Relaxed structures from a DFT study of C at the coincidence interface of Ir(111) with β-Si3N4(0001)

They can include metastable forms and reference structures, such as a clean host or a free molecule. Learned potentials proposed many of the starting structures, and made any amorphous part.

A periodic cell (Ir125N96Si72), relaxed in r2SCAN with the first 67 atoms held:
293
Lattice="13.5935 0 0 -6.7967 11.7723 0 -0.6622 -0.2067 22.9038" pbc="T T T"
Ir -0.175 1.789 1.442
Ir 5.171 1.795 1.435
Ir 10.735 1.868 1.389
Ir 0.954 4.197 1.37
Ir -2.969 6.338 1.383
Ir -3.002 11.196 1.44
Ir -0.253 11.193 1.434
Ir 9.219 4.051 1.47
Ir 7.773 6.46 1.53
Ir -0.32 6.565 1.455
Ir 2.485 6.605 1.521
Ir 5.256 11.116 1.526
Ir -1.621 4.132 1.635
Ir 3.691 4.161 1.587
Ir 6.486 4.155 1.584
Ir -4.312 8.729 1.578
Ir 1.13 8.877 1.57
Ir 3.842 8.855 1.643
Ir -5.702 11.151 1.582
Ir 2.544 11.29 1.57
Ir 2.469 1.737 1.694
Ir 7.839 1.787 1.68
Ir 5.148 6.513 1.658
Ir 6.515 8.815 1.656
Ir -1.596 8.893 1.679
Si 2.797 -0.15 20.997
N 4.523 0.003 20.964
N 11.264 1.145 21
N 2.027 1.412 20.97
N 6.979 1.462 20.963
Si 5.244 1.575 20.997
N 0.154 5.288 21.009
N 8.917 5.367 21.014
N -2.249 8.92 20.965
N 1.953 9.21 21.017
N 6.962 9.413 21.047
Si -1.275 10.36 20.984
Si -1.239 2.528 21.108
Si 9.57 3.732 21.108
N 4.636 4.958 21.062
Si -1.589 5.54 21.111
Si 5.614 6.447 21.135
Si 2.742 7.613 21.112
Si 5.185 9.518 21.121
N -2.284 3.933 21.216
N 4.514 7.858 21.194
N 8.872 -0.081 22.366
Si 10.645 0.282 22.378
Si 7.887 1.444 22.43
Si 1.595 2.211 22.436
N 4.719 2.359 22.413
N 2.426 3.825 22.381
Si 4.23 4.003 22.446
Si 1.222 5.179 22.379
Si 8.481 6.345 22.387
N 6.786 6.453 22.375
N 2.162 6.594 22.355
N -4.546 8.063 22.375
Si -2.733 8.147 22.429
Si -5.604 9.538 22.435
Si 1.342 10.043 22.408
N -0.333 10.408 22.403
N 4.593 10.528 22.363
N -4.419 10.777 22.409
N -0.151 2.511 22.5
N 9.013 2.805 22.5
N -2.12 6.487 22.5
Ir 11.995 1.038 3.647
Ir 1.085 5.697 3.628
Ir 3.873 0.977 3.741
Ir 6.51 0.978 3.747
Ir 5.165 3.348 3.745
Ir 9.297 5.689 3.656
Ir -4.312 10.398 3.744
Ir 1.123 10.45 3.739
Ir -1.607 10.47 3.739
Ir 1.087 0.998 3.804
Ir 9.297 1.042 3.804
Ir 2.444 3.343 3.834
Ir -0.243 3.35 3.798
Ir 7.924 3.369 3.788
Ir 10.643 3.372 3.823
Ir -1.597 5.702 3.798
Ir 3.789 5.713 3.786
Ir 6.548 5.685 3.783
Ir -2.949 8.036 3.815
Ir 7.93 8.031 3.776
Ir -0.238 8.051 3.775
Ir 2.447 8.078 3.78
Ir 5.191 8.071 3.819
Ir 6.57 10.435 3.811
Ir 3.855 10.46 3.759
Ir 7.931 0.231 5.929
Ir -0.249 0.212 6.02
Ir 2.463 0.22 5.982
Ir 5.193 0.227 5.99
Ir 10.665 0.216 5.981
Ir -1.588 2.564 6.011
Ir 1.105 2.567 6.025
Ir 3.841 2.562 5.973
Ir 6.575 2.576 5.98
Ir 9.297 2.593 6.013
Ir -2.95 4.946 6.01
Ir -0.212 4.929 5.981
Ir 2.481 4.94 5.972
Ir 5.185 4.914 5.964
Ir 7.921 4.95 5.993
Ir -4.314 7.269 5.97
Ir -1.583 7.258 5.986
Ir 1.154 7.286 5.982
Ir 3.847 7.297 5.989
Ir 6.564 7.274 6.01
Ir -5.66 9.632 5.986
Ir -2.961 9.629 5.961
Ir -0.238 9.643 5.95
Ir 5.215 9.641 6.019
Ir 2.492 9.656 5.967
Ir -1.578 8.834 8.128
Ir 1.133 8.864 8.131
Ir -2.94 11.188 8.136
Ir 2.514 11.224 8.149
Ir -0.159 11.263 8.144
Ir 2.505 1.76 8.234
Ir 5.223 1.79 8.183
Ir 7.95 1.802 8.191
Ir 10.691 1.8 8.227
Ir 3.85 4.137 8.16
Ir 6.582 4.135 8.189
Ir -1.559 4.164 8.183
Ir 1.144 4.151 8.183
Ir 9.313 4.17 8.212
Ir -0.201 6.5 8.159
Ir 5.21 6.467 8.183
Ir 7.97 6.512 8.231
Ir -4.286 8.824 8.225
Ir 3.836 8.855 8.185
Ir 6.561 8.856 8.223
Ir -5.678 11.229 8.237
Ir -0.224 1.812 8.338
Ir -2.896 6.521 8.345
Ir 2.503 6.517 8.28
Ir 5.213 11.195 8.325
Ir -1.451 10.421 10.188
Ir 9.329 1.018 10.338
Ir 2.542 3.327 10.332
Ir 5.142 8.015 10.332
Ir -0.235 8.09 10.304
Ir 1.193 10.415 10.35
Ir 3.942 0.918 10.412
Ir 5.247 3.3 10.412
Ir 7.988 3.361 10.429
Ir 10.73 3.42 10.372
Ir 3.868 5.58 10.435
Ir 1.168 5.679 10.416
Ir 6.6 5.701 10.414
Ir 7.915 8.087 10.396
Ir -4.316 10.45 10.358
Ir 6.731 0.995 10.452
Ir 11.959 0.961 10.507
Ir 1.197 1.078 10.489
Ir 9.259 5.786 10.473
Ir 6.62 10.389 10.493
Ir -1.483 5.827 10.627
Ir 2.371 8.042 10.597
Ir -2.891 8.216 10.594
Ir -0.154 3.394 10.675
Ir 3.835 10.383 10.66
N 0.096 5.101 12.029
N 2.167 9.672 11.96
Si 5.122 1.829 12.419
Si 9.104 3.625 12.449
Si 3.19 6.893 12.45
N 6.898 9.464 12.434
N 4.268 0.202 12.497
N 11.502 1.055 12.527
N 1.616 1.193 12.507
N 6.737 1.292 12.528
Si -1.325 2.571 12.542
N 10.925 3.728 12.506
Si -2.695 5.521 12.541
Si 5.751 6.306 12.454
N 4.753 7.823 12.469
N -2.403 8.943 12.522
Si 5.166 9.544 12.477
Si -1.483 10.409 12.451
Si -4.254 11.531 12.464
N 4.218 5.405 12.638
N 9.11 5.41 12.635
Si 1.496 10.21 13.633
N 8.999 0.039 13.711
N 2.108 3.896 13.674
Si 1.012 5.282 13.679
Si 10.778 0.198 13.806
Si 7.846 1.369 13.818
Si 1.371 2.269 13.798
N 2.089 6.727 13.788
N -4.661 7.892 13.829
Si -5.684 9.324 13.825
N -0.295 10.33 13.755
N 4.639 2.635 13.883
N 8.759 2.865 13.941
Si 3.833 4.185 13.86
N 6.588 6.29 13.946
Si 8.322 6.278 13.934
N -2.263 6.437 13.932
Si -2.911 8.091 13.882
N 4.634 10.341 13.92
N -4.611 10.676 13.927
N -0.332 2.633 13.957
N 1.937 9.288 15.121
N 4.456 0.018 15.217
N 0.096 5.385 15.196
Si 2.633 7.655 15.201
N 4.424 7.817 15.217
Si -1.276 10.345 15.244
N 11.251 1.049 15.289
N 1.929 1.443 15.262
N 6.904 1.401 15.304
Si 5.156 1.657 15.275
Si -1.34 2.507 15.345
Si 9.422 3.729 15.325
N -2.406 3.925 15.279
N 4.405 4.994 15.318
Si -1.67 5.545 15.296
Si 5.49 6.389 15.323
N -2.323 8.908 15.308
N 6.919 9.283 15.293
Si 5.155 9.451 15.312
Si -4.113 11.599 15.29
N 8.768 5.368 15.354
Si 1.486 10.141 16.627
N 8.994 -0.009 16.672
Si 10.758 0.18 16.716
Si 7.936 1.419 16.709
Si 1.459 2.314 16.701
N 4.69 2.511 16.729
N 2.174 3.94 16.679
Si 3.941 4.122 16.746
Si 1.128 5.378 16.65
N 2.144 6.836 16.673
N -4.6 7.856 16.735
Si -2.828 8.039 16.732
Si -5.653 9.29 16.721
N -0.277 10.312 16.671
N 4.683 10.325 16.749
N -4.621 10.741 16.724
N -0.311 2.491 16.756
N 8.962 2.874 16.765
Si 8.267 6.236 16.764
N -2.093 6.417 16.753
N 6.493 6.397 16.756
N 4.482 0.003 18.115
N 1.969 1.447 18.135
N 0.172 5.385 18.129
Si 2.7 7.659 18.138
N 1.975 9.278 18.093
Si -1.262 10.339 18.124
Si -4.085 11.594 18.144
N 11.288 1.037 18.153
N 6.971 1.448 18.156
Si 5.199 1.628 18.15
Si -1.282 2.489 18.203
Si 9.504 3.74 18.195
N -2.324 3.926 18.211
N 4.481 4.976 18.183
N 8.765 5.355 18.182
Si -1.594 5.548 18.189
Si 5.516 6.422 18.206
N 4.468 7.848 18.18
N -2.295 8.888 18.152
N 6.961 9.308 18.175
Si 5.188 9.47 18.193
N -0.251 10.327 19.549
N 9.035 -0.007 19.609
Si 10.798 0.19 19.594
Si 7.997 1.441 19.572
Si 1.503 2.316 19.58
N -0.27 2.481 19.632
N 4.727 2.497 19.588
N 9.024 2.892 19.641
N 2.233 3.94 19.629
Si 4.014 4.118 19.628
Si 1.179 5.376 19.572
Si 8.301 6.23 19.612
N -2.058 6.411 19.637
N 6.539 6.429 19.625
N 2.224 6.806 19.592
N -4.574 7.857 19.639
Si -2.798 8.029 19.587
Si -5.62 9.312 19.606
Si 1.508 10.132 19.56
N 4.707 10.339 19.623
N -4.571 10.738 19.581

A periodic cell (CIr124N96Si72), relaxed in r2SCAN with the first 67 atoms held:
293
Lattice="13.5935 0 0 -6.7967 11.7723 0 -0.6622 -0.2067 22.9038" pbc="T T T"
Ir -0.175 1.789 1.442
Ir 5.171 1.795 1.435
Ir 10.735 1.868 1.389
Ir 0.954 4.197 1.37
Ir -2.969 6.338 1.383
Ir -3.002 11.196 1.44
Ir -0.253 11.193 1.434
Ir 9.219 4.051 1.47
Ir 7.773 6.46 1.53
Ir -0.32 6.565 1.455
Ir 2.485 6.605 1.521
Ir 5.256 11.116 1.526
Ir -1.621 4.132 1.635
Ir 3.691 4.161 1.587
Ir 6.486 4.155 1.584
Ir -4.312 8.729 1.578
Ir 1.13 8.877 1.57
Ir 3.842 8.855 1.643
Ir -5.702 11.151 1.582
Ir 2.544 11.29 1.57
Ir 2.469 1.737 1.694
Ir 7.839 1.787 1.68
Ir 5.148 6.513 1.658
Ir 6.515 8.815 1.656
Ir -1.596 8.893 1.679
Si 2.797 -0.15 20.997
N 4.523 0.003 20.964
N 11.264 1.145 21
N 2.027 1.412 20.97
N 6.979 1.462 20.963
Si 5.244 1.575 20.997
N 0.154 5.288 21.009
N 8.917 5.367 21.014
N -2.249 8.92 20.965
N 1.953 9.21 21.017
N 6.962 9.413 21.047
Si -1.275 10.36 20.984
Si -1.239 2.528 21.108
Si 9.57 3.732 21.108
N 4.636 4.958 21.062
Si -1.589 5.54 21.111
Si 5.614 6.447 21.135
Si 2.742 7.613 21.112
Si 5.185 9.518 21.121
N -2.284 3.933 21.216
N 4.514 7.858 21.194
N 8.872 -0.081 22.366
Si 10.645 0.282 22.378
Si 7.887 1.444 22.43
Si 1.595 2.211 22.436
N 4.719 2.359 22.413
N 2.426 3.825 22.381
Si 4.23 4.003 22.446
Si 1.222 5.179 22.379
Si 8.481 6.345 22.387
N 6.786 6.453 22.375
N 2.162 6.594 22.355
N -4.546 8.063 22.375
Si -2.733 8.147 22.429
Si -5.604 9.538 22.435
Si 1.342 10.043 22.408
N -0.333 10.408 22.403
N 4.593 10.528 22.363
N -4.419 10.777 22.409
N -0.151 2.511 22.5
N 9.013 2.805 22.5
N -2.12 6.487 22.5
Ir 11.986 1.03 3.639
Ir 1.075 5.697 3.63
Ir 9.279 5.692 3.644
Ir 3.867 0.974 3.739
Ir 6.5 0.972 3.741
Ir -4.328 10.396 3.744
Ir 1.112 10.45 3.739
Ir -1.618 10.471 3.737
Ir 1.076 0.995 3.799
Ir 9.285 1.041 3.802
Ir -0.251 3.349 3.783
Ir 2.429 3.342 3.836
Ir 5.152 3.348 3.752
Ir 7.915 3.368 3.792
Ir 10.627 3.372 3.8
Ir -1.61 5.704 3.781
Ir 3.778 5.715 3.78
Ir 6.528 5.691 3.78
Ir -2.965 8.037 3.808
Ir 7.908 8.033 3.767
Ir -0.245 8.052 3.771
Ir 2.44 8.086 3.772
Ir 5.173 8.08 3.843
Ir 6.556 10.427 3.799
Ir 3.842 10.461 3.759
Ir 7.915 0.236 5.937
Ir 6.529 2.583 5.944
Ir -4.358 7.274 5.948
Ir -0.275 0.209 6.022
Ir 2.443 0.218 5.977
Ir 5.174 0.226 5.99
Ir 10.643 0.215 5.983
Ir -1.612 2.558 5.964
Ir 1.087 2.564 6.012
Ir 3.816 2.562 5.978
Ir 9.267 2.603 5.993
Ir -2.981 4.944 5.974
Ir -0.236 4.926 5.965
Ir 2.459 4.941 5.968
Ir 5.154 4.918 5.973
Ir 7.885 4.951 5.983
Ir -1.601 7.267 5.955
Ir 1.133 7.283 5.976
Ir 3.801 7.28 6.001
Ir 6.53 7.274 6.016
Ir -5.693 9.635 5.978
Ir -2.987 9.633 5.954
Ir -0.258 9.641 5.951
Ir 5.185 9.643 6.031
Ir 2.466 9.651 5.976
Ir -0.243 6.501 8.136
Ir -1.618 8.834 8.117
Ir 1.105 8.856 8.142
Ir -2.969 11.189 8.129
Ir 2.499 11.234 8.149
Ir -0.167 11.273 8.146
Ir -0.265 1.775 8.238
Ir 2.486 1.762 8.232
Ir 5.202 1.794 8.176
Ir 7.911 1.819 8.162
Ir 10.663 1.809 8.178
Ir -1.592 4.145 8.164
Ir 3.806 4.142 8.18
Ir 6.553 4.138 8.182
Ir 1.106 4.159 8.2
Ir 9.272 4.168 8.207
Ir -3.033 6.545 8.19
Ir 5.155 6.484 8.193
Ir 7.909 6.519 8.238
Ir -4.338 8.837 8.21
Ir 3.794 8.855 8.21
Ir 6.514 8.855 8.235
Ir -5.723 11.235 8.237
Ir 2.429 6.501 8.341
Ir 5.183 11.214 8.353
Ir -1.663 5.84 10.246
Ir -1.462 10.418 10.172
Ir 9.392 1.052 10.331
Ir 2.462 3.344 10.332
Ir -0.274 8.049 10.291
Ir -4.326 10.452 10.343
Ir 3.948 0.91 10.406
Ir 6.746 0.982 10.437
Ir -0.256 3.251 10.387
Ir 5.234 3.289 10.407
Ir 7.975 3.361 10.397
Ir 10.705 3.456 10.363
Ir 6.534 5.699 10.389
Ir 5.082 8.024 10.352
Ir 7.89 8.087 10.427
Ir 1.168 10.366 10.358
Ir 1.192 1.051 10.465
Ir 3.82 5.56 10.467
Ir 9.216 5.81 10.501
Ir 6.631 10.381 10.467
Ir 0.972 5.615 10.585
Ir -2.925 8.207 10.562
Ir 2.31 7.964 10.661
Ir 3.867 10.432 10.725
C 10.755 0.466 11.492
N 2.125 9.633 11.984
Si 5.17 1.808 12.413
Si -1.226 2.511 12.393
Si 9.333 3.736 12.437
N 6.949 9.412 12.417
Si -1.452 10.366 12.439
N 4.316 0.177 12.495
N 11.415 0.985 12.526
N 1.683 1.21 12.469
N 6.801 1.304 12.507
N -2.44 3.809 12.477
N 0.125 5.364 12.516
N 8.985 5.401 12.527
Si -1.603 5.474 12.489
Si 5.77 6.294 12.472
Si 3.213 6.882 12.514
N 4.765 7.813 12.489
N -2.349 8.878 12.481
Si 5.214 9.52 12.496
Si -4.212 11.525 12.451
N 4.238 5.385 12.648
Si 1.507 10.181 13.655
N 9.03 0.007 13.761
Si 7.928 1.396 13.789
Si 1.418 2.258 13.795
N 2.169 3.875 13.762
N -4.599 7.858 13.818
Si -2.843 7.996 13.839
Si -5.617 9.29 13.819
N -0.274 10.304 13.752
Si 10.782 0.14 13.941
N -0.314 2.493 13.884
N 4.698 2.616 13.876
N 8.926 2.847 13.874
Si 3.887 4.16 13.882
Si 1.135 5.31 13.866
Si 8.37 6.237 13.871
N -2.115 6.384 13.894
N 2.217 6.718 13.911
N -4.577 10.673 13.913
N 6.618 6.302 13.953
N 4.704 10.326 13.95
N 4.501 0.003 15.217
N 1.978 9.282 15.151
Si -1.254 10.314 15.238
N 11.291 1.036 15.329
N 1.972 1.427 15.262
N 6.972 1.433 15.276
Si 5.213 1.645 15.267
Si -1.284 2.49 15.315
Si 9.499 3.724 15.296
N -2.33 3.909 15.283
N 4.466 4.979 15.329
N 0.164 5.356 15.322
N 8.819 5.351 15.323
Si -1.604 5.531 15.323
Si 5.542 6.383 15.334
Si 2.712 7.665 15.273
N 4.491 7.823 15.27
N -2.286 8.868 15.276
N 6.98 9.272 15.291
Si 5.226 9.438 15.343
Si -4.071 11.587 15.287
Si 1.513 10.139 16.643
N 9.029 -0.012 16.693
Si 7.98 1.427 16.7
Si 1.504 2.305 16.702
N -0.268 2.475 16.741
N 4.732 2.497 16.72
N 9.013 2.873 16.745
N 2.225 3.93 16.723
Si 1.182 5.37 16.733
Si 8.311 6.219 16.74
N 2.201 6.83 16.73
N -4.564 7.842 16.731
Si -2.798 8.029 16.717
Si -5.608 9.276 16.724
N -0.252 10.304 16.67
N -4.579 10.729 16.724
Si 10.79 0.171 16.755
Si 3.99 4.111 16.754
N -2.07 6.407 16.759
N 6.538 6.386 16.765
N 4.729 10.324 16.765
N 4.507 -0.002 18.117
N 1.995 1.438 18.141
N 7 1.45 18.144
Si 5.226 1.621 18.146
N -2.274 8.883 18.144
N 2.001 9.28 18.112
Si -1.243 10.334 18.121
Si -4.059 11.587 18.147
N 11.316 1.039 18.17
Si -1.25 2.489 18.192
Si 9.533 3.737 18.186
N -2.295 3.922 18.211
N 4.517 4.969 18.189
N 8.794 5.349 18.175
N 0.195 5.383 18.173
Si -1.573 5.545 18.198
Si 5.551 6.416 18.209
Si 2.736 7.662 18.173
N 4.503 7.846 18.204
N 6.991 9.303 18.174
Si 5.221 9.465 18.206
N 9.046 -0.005 19.617
Si 10.81 0.19 19.601
Si 8.008 1.443 19.573
Si 1.517 2.315 19.579
N -0.256 2.48 19.633
N 4.741 2.492 19.582
N 9.037 2.892 19.636
N 2.249 3.939 19.642
Si 4.03 4.115 19.627
Si 1.197 5.373 19.598
Si 8.317 6.225 19.604
N -2.052 6.411 19.64
N 6.557 6.424 19.633
N 2.243 6.802 19.611
N -4.561 7.854 19.639
Si -2.788 8.029 19.58
Si -5.606 9.307 19.61
Si 1.517 10.136 19.566
N -0.242 10.327 19.553
N 4.721 10.341 19.626
N -4.557 10.733 19.583

A periodic cell (CIr124N96Si72), relaxed in r2SCAN with the first 67 atoms held:
293
Lattice="13.5935 0 0 -6.7967 11.7723 0 -0.6622 -0.2067 22.9038" pbc="T T T"
Ir -0.175 1.789 1.442
Ir 5.171 1.795 1.435
Ir 10.735 1.868 1.389
Ir 0.954 4.197 1.37
Ir -2.969 6.338 1.383
Ir -3.002 11.196 1.44
Ir -0.253 11.193 1.434
Ir 9.219 4.051 1.47
Ir 7.773 6.46 1.53
Ir -0.32 6.565 1.455
Ir 2.485 6.605 1.521
Ir 5.256 11.116 1.526
Ir -1.621 4.132 1.635
Ir 3.691 4.161 1.587
Ir 6.486 4.155 1.584
Ir -4.312 8.729 1.578
Ir 1.13 8.877 1.57
Ir 3.842 8.855 1.643
Ir -5.702 11.151 1.582
Ir 2.544 11.29 1.57
Ir 2.469 1.737 1.694
Ir 7.839 1.787 1.68
Ir 5.148 6.513 1.658
Ir 6.515 8.815 1.656
Ir -1.596 8.893 1.679
Si 2.797 -0.15 20.997
N 4.523 0.003 20.964
N 11.264 1.145 21
N 2.027 1.412 20.97
N 6.979 1.462 20.963
Si 5.244 1.575 20.997
N 0.154 5.288 21.009
N 8.917 5.367 21.014
N -2.249 8.92 20.965
N 1.953 9.21 21.017
N 6.962 9.413 21.047
Si -1.275 10.36 20.984
Si -1.239 2.528 21.108
Si 9.57 3.732 21.108
N 4.636 4.958 21.062
Si -1.589 5.54 21.111
Si 5.614 6.447 21.135
Si 2.742 7.613 21.112
Si 5.185 9.518 21.121
N -2.284 3.933 21.216
N 4.514 7.858 21.194
N 8.872 -0.081 22.366
Si 10.645 0.282 22.378
Si 7.887 1.444 22.43
Si 1.595 2.211 22.436
N 4.719 2.359 22.413
N 2.426 3.825 22.381
Si 4.23 4.003 22.446
Si 1.222 5.179 22.379
Si 8.481 6.345 22.387
N 6.786 6.453 22.375
N 2.162 6.594 22.355
N -4.546 8.063 22.375
Si -2.733 8.147 22.429
Si -5.604 9.538 22.435
Si 1.342 10.043 22.408
N -0.333 10.408 22.403
N 4.593 10.528 22.363
N -4.419 10.777 22.409
N -0.151 2.511 22.5
N 9.013 2.805 22.5
N -2.12 6.487 22.5
Ir 11.979 1.022 3.638
Ir 1.07 5.691 3.636
Ir 9.271 5.686 3.649
Ir 5.144 3.337 3.75
Ir -4.334 10.389 3.749
Ir 1.098 10.441 3.748
Ir 1.083 0.982 3.814
Ir 3.857 0.964 3.758
Ir 6.493 0.966 3.756
Ir 9.256 1.02 3.833
Ir -0.264 3.341 3.785
Ir 2.43 3.337 3.833
Ir 7.896 3.361 3.791
Ir 10.615 3.357 3.801
Ir -1.618 5.704 3.806
Ir 3.77 5.708 3.785
Ir 6.523 5.681 3.789
Ir -2.973 8.032 3.813
Ir 7.903 8.027 3.771
Ir -0.256 8.055 3.788
Ir 2.431 8.076 3.774
Ir 5.164 8.06 3.827
Ir 6.547 10.419 3.801
Ir -1.625 10.457 3.765
Ir 3.833 10.451 3.768
Ir -0.292 0.199 6.009
Ir 2.435 0.204 5.998
Ir 7.88 0.213 5.971
Ir 10.619 0.195 5.992
Ir -1.637 2.539 5.972
Ir 3.808 2.541 5.991
Ir 6.534 2.547 5.986
Ir 1.066 2.554 5.997
Ir 9.252 2.58 6.009
Ir -3.001 4.925 5.977
Ir -0.253 4.907 5.97
Ir 2.446 4.924 5.969
Ir 5.146 4.894 5.971
Ir 7.877 4.928 5.99
Ir -4.369 7.259 5.955
Ir -1.62 7.265 5.983
Ir 1.111 7.27 5.983
Ir 3.788 7.276 6.01
Ir 6.517 7.258 6.014
Ir -5.705 9.622 5.979
Ir -2.995 9.622 5.973
Ir -0.281 9.636 6.011
Ir 2.432 9.634 5.984
Ir 5.167 9.626 6.026
Ir 5.181 0.189 6.058
Ir -1.62 4.137 8.148
Ir -0.258 6.478 8.143
Ir -0.286 1.754 8.247
Ir 2.445 1.756 8.233
Ir 5.169 1.772 8.19
Ir 7.887 1.777 8.214
Ir 10.628 1.785 8.205
Ir 1.086 4.139 8.191
Ir 3.796 4.127 8.185
Ir 6.527 4.119 8.18
Ir 9.249 4.143 8.214
Ir -3.069 6.516 8.204
Ir 5.147 6.456 8.186
Ir -4.365 8.823 8.223
Ir -1.661 8.83 8.204
Ir 1.07 8.807 8.163
Ir 3.775 8.824 8.196
Ir 6.505 8.835 8.221
Ir -5.751 11.213 8.217
Ir -3.02 11.165 8.18
Ir 2.452 11.199 8.162
Ir 2.415 6.475 8.348
Ir 7.89 6.514 8.257
Ir 5.139 11.156 8.326
Ir -0.376 11.132 8.417
Ir -1.673 5.804 10.231
Ir 3.869 0.927 10.346
Ir 9.32 1.016 10.328
Ir 2.438 3.335 10.342
Ir -0.288 8.008 10.316
Ir 5.076 7.975 10.334
Ir -4.387 10.434 10.336
Ir -0.24 3.265 10.41
Ir 5.225 3.266 10.425
Ir 7.97 3.408 10.43
Ir 10.68 3.405 10.413
Ir 6.527 5.67 10.387
Ir 1.25 10.286 10.355
Ir 11.902 0.937 10.481
Ir 1.16 1.048 10.499
Ir 6.724 1.018 10.468
Ir 3.82 5.544 10.476
Ir 9.215 5.822 10.51
Ir 7.828 8.11 10.5
Ir -2.979 8.18 10.454
Ir 6.577 10.424 10.497
Ir 0.977 5.608 10.552
C -0.576 10.852 10.624
Ir 2.337 7.959 10.676
Ir 3.865 10.363 10.688
N 2.241 9.615 12.001
N -2.236 8.921 12.307
Si -1.379 10.431 12.265
N 4.352 0.171 12.366
Si 5.18 1.824 12.409
N 7.023 9.315 12.356
Si -4.182 11.546 12.426
N 11.59 1.094 12.51
N 1.733 1.243 12.494
N 6.814 1.357 12.537
Si -1.161 2.576 12.496
Si 9.392 3.766 12.458
N -2.382 3.866 12.503
N 0.176 5.42 12.509
N 9.023 5.427 12.527
Si -1.545 5.513 12.477
Si 5.821 6.308 12.475
Si 3.263 6.89 12.523
N 4.806 7.815 12.474
Si 5.26 9.517 12.459
N 4.288 5.397 12.65
Si 1.565 10.217 13.625
N 9.088 0.05 13.676
Si -2.752 8.064 13.743
N -0.235 10.337 13.658
Si 10.873 0.217 13.783
Si 7.969 1.425 13.786
Si 1.485 2.3 13.816
N 2.221 3.915 13.762
N -4.512 7.896 13.768
Si -5.557 9.299 13.799
N -0.218 2.619 13.946
N 4.704 2.621 13.874
N 8.962 2.881 13.881
Si 3.931 4.184 13.884
Si 1.176 5.34 13.865
Si 8.433 6.277 13.869
N -2.058 6.441 13.862
N 2.264 6.742 13.912
N 4.776 10.363 13.889
N -4.535 10.694 13.892
N 6.674 6.344 13.954
N 2.013 9.319 15.133
N 4.538 0.029 15.181
N -2.237 8.905 15.214
Si -1.205 10.35 15.17
N 11.333 1.061 15.273
N 2.017 1.45 15.273
N 7.008 1.454 15.27
Si 5.248 1.664 15.259
Si -1.247 2.52 15.325
Si 9.537 3.754 15.301
N -2.294 3.947 15.28
N 4.516 5.001 15.328
N 0.199 5.4 15.314
N 8.865 5.387 15.322
Si -1.567 5.573 15.303
Si 5.583 6.416 15.33
Si 2.749 7.698 15.266
N 4.53 7.856 15.25
N 7.024 9.292 15.259
Si 5.264 9.478 15.301
Si -4.031 11.609 15.275
Si 1.539 10.167 16.626
N -0.227 10.329 16.633
N 9.058 0.014 16.666
Si 10.823 0.198 16.7
Si 8.009 1.449 16.695
Si 1.529 2.325 16.709
N 4.761 2.515 16.713
N 9.038 2.898 16.743
N 2.253 3.953 16.719
Si 4.02 4.131 16.748
Si 1.21 5.397 16.727
Si 8.343 6.247 16.739
N -2.041 6.44 16.739
N 2.231 6.857 16.72
N -4.532 7.871 16.704
Si -2.765 8.061 16.67
Si -5.58 9.3 16.706
N 4.762 10.348 16.731
N -4.548 10.749 16.709
N -0.242 2.494 16.757
N 6.568 6.413 16.767
N 4.526 0.014 18.104
N 11.328 1.05 18.149
N 2.013 1.452 18.145
N 7.019 1.464 18.137
Si 5.246 1.636 18.14
N -2.256 8.9 18.117
N 2.016 9.301 18.102
Si -1.222 10.35 18.094
Si -4.04 11.601 18.142
Si -1.237 2.501 18.193
Si 9.55 3.754 18.188
N -2.278 3.94 18.208
N 4.537 4.983 18.189
N 0.213 5.403 18.163
N 8.814 5.37 18.174
Si -1.556 5.566 18.184
Si 5.568 6.434 18.206
Si 2.753 7.683 18.169
N 4.52 7.864 18.195
N 7.009 9.321 18.154
Si 5.238 9.486 18.183
N -0.237 10.333 19.544
N 9.054 0.003 19.612
Si 10.819 0.197 19.583
Si 8.016 1.45 19.572
Si 1.523 2.322 19.582
N -0.25 2.485 19.639
N 4.751 2.498 19.579
N 9.044 2.901 19.632
N 2.256 3.947 19.641
Si 4.039 4.121 19.622
Si 1.203 5.383 19.596
Si 8.326 6.236 19.604
N -2.041 6.421 19.632
N 6.566 6.434 19.636
N 2.252 6.812 19.605
N -4.553 7.865 19.628
Si -2.777 8.041 19.562
Si -5.601 9.316 19.603
Si 1.522 10.145 19.562
N 4.733 10.348 19.615
N -4.548 10.741 19.575
